Relaxed structures from a DFT study of these cases:
- Ti in place of one Co atom in the top plane of the ferromagnetic Co(0001) surface
- Ti in place of one Co atom 1.9 Å below the ferromagnetic Co(0001) surface
- Ti in place of one Co atom 4.0 Å below the ferromagnetic Co(0001) surface

They can include metastable forms, forms that only their symmetry keeps from distorting, and reference structures, such as a clean host or a free molecule. Many lattices were held, and may come from another functional. Learned potentials proposed many of the starting structures, and made any amorphous part.

A slab (53 Co and 1 Ti atoms, net moment 80.6 μB), relaxed in rev-vdW-DF2 with the first 18 atoms held:
54
Lattice="7.4199 0 0 -3.7099 6.4258 0 0 0 23.5" pbc="T T F"
Co 0 1.428 5.5
Co 2.473 1.428 5.5
Co 4.947 1.428 5.5
Co -1.237 3.57 5.5
Co 1.237 3.57 5.5
Co 3.71 3.57 5.5
Co -2.473 5.712 5.5
Co 0 5.712 5.5
Co 2.473 5.712 5.5
Co 1.237 0.714 7.497
Co 3.71 0.714 7.497
Co 6.183 0.714 7.497
Co 0 2.856 7.497
Co 2.473 2.856 7.497
Co 4.947 2.856 7.497
Co -1.237 4.998 7.497
Co 1.237 4.998 7.497
Co 3.71 4.998 7.497
Co 0.001 1.428 9.512
Co 2.473 1.429 9.515
Co 4.946 1.428 9.512
Co -1.237 3.572 9.518
Co 1.238 3.569 9.515
Co 3.709 3.569 9.515
Co -2.471 5.711 9.517
Co -0.002 5.711 9.518
Co 2.473 5.711 9.512
Co 1.237 0.714 11.489
Co 3.709 0.714 11.49
Co 6.184 0.714 11.483
Co 0 2.856 11.49
Co 2.473 2.856 11.498
Co 4.946 2.856 11.49
Co -1.237 4.998 11.507
Co 1.237 4.997 11.49
Co 3.71 4.998 11.489
Co -0.005 1.425 13.495
Co 2.473 1.419 13.516
Co 4.952 1.425 13.495
Co -1.237 3.572 13.513
Co 1.229 3.575 13.516
Co 3.718 3.575 13.516
Co -2.471 5.711 13.513
Co -0.002 5.711 13.513
Co 2.473 5.718 13.495
Co 3.73 0.75 15.45
Co 6.183 0.714 15.449
Co 1.216 0.75 15.45
Co 0.02 2.821 15.45
Co 4.926 2.821 15.45
Co 2.473 2.856 15.472
Co 1.277 4.998 15.45
Co 3.669 4.998 15.45
Ti -1.237 4.998 15.678

A slab (53 Co and 1 Ti atoms, net moment 80.9 μB), relaxed in rev-vdW-DF2 with the first 18 atoms held:
54
Lattice="7.4199 0 0 -3.7099 6.4258 0 0 0 23.5" pbc="T T F"
Co 0 1.428 5.5
Co 2.473 1.428 5.5
Co 4.947 1.428 5.5
Co -1.237 3.57 5.5
Co 1.237 3.57 5.5
Co 3.71 3.57 5.5
Co -2.473 5.712 5.5
Co 0 5.712 5.5
Co 2.473 5.712 5.5
Co 1.237 0.714 7.497
Co 3.71 0.714 7.497
Co 6.183 0.714 7.497
Co 0 2.856 7.497
Co 2.473 2.856 7.497
Co 4.947 2.856 7.497
Co -1.237 4.998 7.497
Co 1.237 4.998 7.497
Co 3.71 4.998 7.497
Co 0 1.428 9.522
Co 2.477 1.431 9.51
Co 4.943 1.431 9.51
Co -1.241 3.572 9.51
Co 1.241 3.572 9.51
Co 3.71 3.57 9.534
Co -2.474 5.707 9.51
Co 0 5.712 9.516
Co 2.474 5.707 9.51
Co 1.254 0.704 11.465
Co 3.71 0.715 11.496
Co 6.166 0.704 11.465
Co 2.462 2.85 11.507
Co 4.958 2.85 11.507
Co 0 2.877 11.465
Co -1.237 4.998 11.496
Co 1.237 4.998 11.496
Co 3.71 5.011 11.507
Co 2.503 1.424 13.53
Co 4.917 1.424 13.53
Co -1.247 3.599 13.53
Co 1.248 3.599 13.53
Co 3.71 3.57 13.517
Co -2.454 5.689 13.53
Co 0 5.712 13.527
Co 2.454 5.689 13.53
Ti 0 1.428 13.559
Co 1.258 0.702 15.549
Co 3.71 0.712 15.477
Co 6.162 0.702 15.549
Co 0 2.88 15.549
Co 2.465 2.851 15.454
Co 4.955 2.851 15.454
Co -1.234 4.999 15.477
Co 1.234 4.999 15.477
Co 3.71 5.008 15.454

A slab (53 Co and 1 Ti atoms, net moment 80.9 μB), relaxed in rev-vdW-DF2 with the first 18 atoms held:
54
Lattice="7.4199 0 0 -3.7099 6.4258 0 0 0 23.5" pbc="T T F"
Co 0 1.428 5.5
Co 2.473 1.428 5.5
Co 4.947 1.428 5.5
Co -1.237 3.57 5.5
Co 1.237 3.57 5.5
Co 3.71 3.57 5.5
Co -2.473 5.712 5.5
Co 0 5.712 5.5
Co 2.473 5.712 5.5
Co 1.237 0.714 7.497
Co 3.71 0.714 7.497
Co 6.183 0.714 7.497
Co 0 2.856 7.497
Co 2.473 2.856 7.497
Co 4.947 2.856 7.497
Co -1.237 4.998 7.497
Co 1.237 4.998 7.497
Co 3.71 4.998 7.497
Co 0 1.428 9.521
Co 2.473 1.416 9.536
Co 4.946 1.428 9.521
Co -1.237 3.545 9.48
Co 1.226 3.576 9.536
Co 3.72 3.576 9.536
Co -2.495 5.724 9.48
Co 0.021 5.724 9.48
Co 2.473 5.711 9.521
Co 1.217 0.739 11.511
Co 3.729 0.739 11.511
Co 6.183 0.714 11.507
Co 0.012 2.827 11.511
Co 4.935 2.827 11.511
Co 2.473 2.856 11.506
Ti -1.237 4.998 11.495
Co 1.268 5.002 11.511
Co 3.679 5.002 11.511
Co 0 1.428 13.545
Co 2.473 1.413 13.528
Co 4.946 1.428 13.545
Co 1.224 3.577 13.528
Co 3.723 3.577 13.528
Co 2.473 5.712 13.545
Co -1.237 3.547 13.585
Co -2.493 5.723 13.586
Co 0.02 5.724 13.586
Co 1.237 0.72 15.498
Co 3.709 0.72 15.498
Co 6.183 0.714 15.496
Co 0.006 2.853 15.498
Co 2.473 2.856 15.462
Co 4.941 2.853 15.498
Co -1.237 4.998 15.5
Co 1.242 4.994 15.498
Co 3.705 4.994 15.498
